Relaxed structures from a DFT study of atomic Ti adsorbed on N/Ti-terminated TiN(100)

They can include metastable forms and reference structures, such as a clean host or a free molecule. Learned potentials proposed many of the starting structures, and made any amorphous part.

A slab (N48Ti49, net moment 1.7 μB), relaxed in rev-vdW-DF2 with the first 48 atoms held:
97
Lattice="10.7848 0 0 -4.148 9.9552 0 0 0 22.5" pbc="T T F"
N 0.01 0 6
Ti 2.084 0.415 6
N 4.158 0.83 6
Ti 6.232 1.244 6
N 8.306 1.659 6
Ti -0.405 2.074 6
N 1.669 2.489 6
Ti 3.743 2.904 6
N 5.817 3.318 6
Ti 7.891 3.733 6
N -0.82 4.148 6
Ti 1.254 4.563 6
N 3.328 4.978 6
Ti 5.402 5.392 6
N 7.476 5.807 6
Ti -1.234 6.222 6
N 0.84 6.637 6
Ti 2.914 7.052 6
N 4.988 7.466 6
Ti 7.062 7.881 6
N -1.649 8.296 6
Ti 0.425 8.711 6
N 2.499 9.126 6
Ti 4.573 9.54 6
Ti 0.01 0 8.115
N 2.084 0.415 8.115
Ti 4.158 0.83 8.115
N 6.232 1.244 8.115
Ti 8.306 1.659 8.115
N -0.405 2.074 8.115
Ti 1.669 2.489 8.115
N 3.743 2.904 8.115
Ti 5.817 3.318 8.115
N 7.891 3.733 8.115
Ti -0.82 4.148 8.115
N 1.254 4.563 8.115
Ti 3.328 4.978 8.115
N 5.402 5.392 8.115
Ti 7.476 5.807 8.115
N -1.234 6.222 8.115
Ti 0.84 6.637 8.115
N 2.914 7.052 8.115
Ti 4.988 7.466 8.115
N 7.062 7.881 8.115
Ti -1.649 8.296 8.115
N 0.425 8.711 8.115
Ti 2.499 9.126 8.115
N 4.573 9.54 8.115
N 0.01 0.001 10.24
Ti 2.099 0.405 10.231
Ti 6.224 1.232 10.226
N 8.307 1.66 10.239
Ti -0.403 2.073 10.212
N 1.668 2.488 10.24
Ti 3.743 2.896 10.218
N 5.818 3.319 10.239
Ti 7.891 3.733 10.21
N -0.821 4.147 10.239
Ti 1.254 4.57 10.218
N 3.329 4.978 10.241
Ti 5.401 5.394 10.212
N 7.476 5.806 10.239
Ti -1.226 6.234 10.226
Ti 2.898 7.062 10.231
N 4.987 7.465 10.241
Ti 7.069 7.884 10.218
Ti 4.566 9.537 10.218
N 4.157 0.829 10.251
N 0.841 6.638 10.251
N -1.649 8.297 10.251
Ti 0.425 8.711 10.318
N 2.498 9.124 10.251
Ti 0.002 0.013 12.232
Ti 8.308 1.674 12.23
Ti 1.655 2.491 12.232
Ti 5.83 3.326 12.23
Ti -0.832 4.14 12.23
Ti 3.343 4.975 12.232
Ti 7.475 5.792 12.23
Ti 4.996 7.453 12.232
Ti 4.145 0.902 12.289
Ti 0.853 6.564 12.289
Ti -1.721 8.28 12.289
Ti 2.571 9.141 12.289
N 2.061 0.43 12.371
N 6.248 1.268 12.371
N -0.407 2.075 12.382
N 3.743 2.91 12.392
N 7.891 3.733 12.383
N 1.255 4.556 12.392
N 5.404 5.391 12.382
N -1.25 6.198 12.371
N 2.937 7.036 12.371
N 7.055 7.879 12.392
N 0.425 8.711 12.371
N 4.579 9.543 12.392
Ti 0.424 8.711 14.247

A slab (N48Ti49), relaxed in rev-vdW-DF2 with the first 48 atoms held:
97
Lattice="10.7848 0 0 -4.148 9.9552 0 0 0 22.5" pbc="T T F"
N 0.01 0 6
Ti 2.084 0.415 6
N 4.158 0.83 6
Ti 6.232 1.244 6
N 8.306 1.659 6
Ti -0.405 2.074 6
N 1.669 2.489 6
Ti 3.743 2.904 6
N 5.817 3.318 6
Ti 7.891 3.733 6
N -0.82 4.148 6
Ti 1.254 4.563 6
N 3.328 4.978 6
Ti 5.402 5.392 6
N 7.476 5.807 6
Ti -1.234 6.222 6
N 0.84 6.637 6
Ti 2.914 7.052 6
N 4.988 7.466 6
Ti 7.062 7.881 6
N -1.649 8.296 6
Ti 0.425 8.711 6
N 2.499 9.126 6
Ti 4.573 9.54 6
Ti 0.01 0 8.115
N 2.084 0.415 8.115
Ti 4.158 0.83 8.115
N 6.232 1.244 8.115
Ti 8.306 1.659 8.115
N -0.405 2.074 8.115
Ti 1.669 2.489 8.115
N 3.743 2.904 8.115
Ti 5.817 3.318 8.115
N 7.891 3.733 8.115
Ti -0.82 4.148 8.115
N 1.254 4.563 8.115
Ti 3.328 4.978 8.115
N 5.402 5.392 8.115
Ti 7.476 5.807 8.115
N -1.234 6.222 8.115
Ti 0.84 6.637 8.115
N 2.914 7.052 8.115
Ti 4.988 7.466 8.115
N 7.062 7.881 8.115
Ti -1.649 8.296 8.115
N 0.425 8.711 8.115
Ti 2.499 9.126 8.115
N 4.573 9.54 8.115
N 0.01 0 10.233
Ti 2.091 0.397 10.213
N 4.164 0.826 10.241
Ti 6.242 1.26 10.225
Ti -0.409 2.069 10.204
N 1.683 2.48 10.232
Ti 3.763 2.905 10.213
N -0.811 4.142 10.217
Ti 1.257 4.569 10.204
N 3.328 4.978 10.233
Ti 5.399 5.386 10.204
N 7.468 5.813 10.217
Ti 2.894 7.051 10.213
N 4.974 7.475 10.232
Ti 7.066 7.886 10.204
Ti 0.415 8.696 10.225
N 2.493 9.13 10.241
Ti 4.566 9.559 10.213
N 8.31 1.672 10.26
N 5.827 3.327 10.26
Ti 7.904 3.752 10.312
Ti -1.247 6.203 10.312
N 0.83 6.629 10.26
N -1.653 8.284 10.26
Ti 0.01 0 12.223
Ti 4.177 0.817 12.234
Ti 1.729 2.449 12.222
Ti -0.644 4.032 12.24
Ti 3.329 4.978 12.223
Ti 7.301 5.925 12.24
Ti 4.928 7.506 12.222
Ti 2.48 9.139 12.234
Ti 8.309 1.62 12.262
Ti 5.78 3.306 12.262
Ti 0.877 6.649 12.262
Ti -1.652 8.335 12.262
N 2.096 0.401 12.385
N 6.24 1.256 12.403
N -0.364 2.035 12.372
N 3.761 2.899 12.385
N 1.306 4.54 12.373
N 5.351 5.415 12.372
N 2.896 7.057 12.385
N 7.021 7.92 12.373
N 0.417 8.699 12.402
N 4.561 9.555 12.385
N 7.941 3.808 12.534
N -1.285 6.146 12.533
Ti -2.065 4.977 13.983
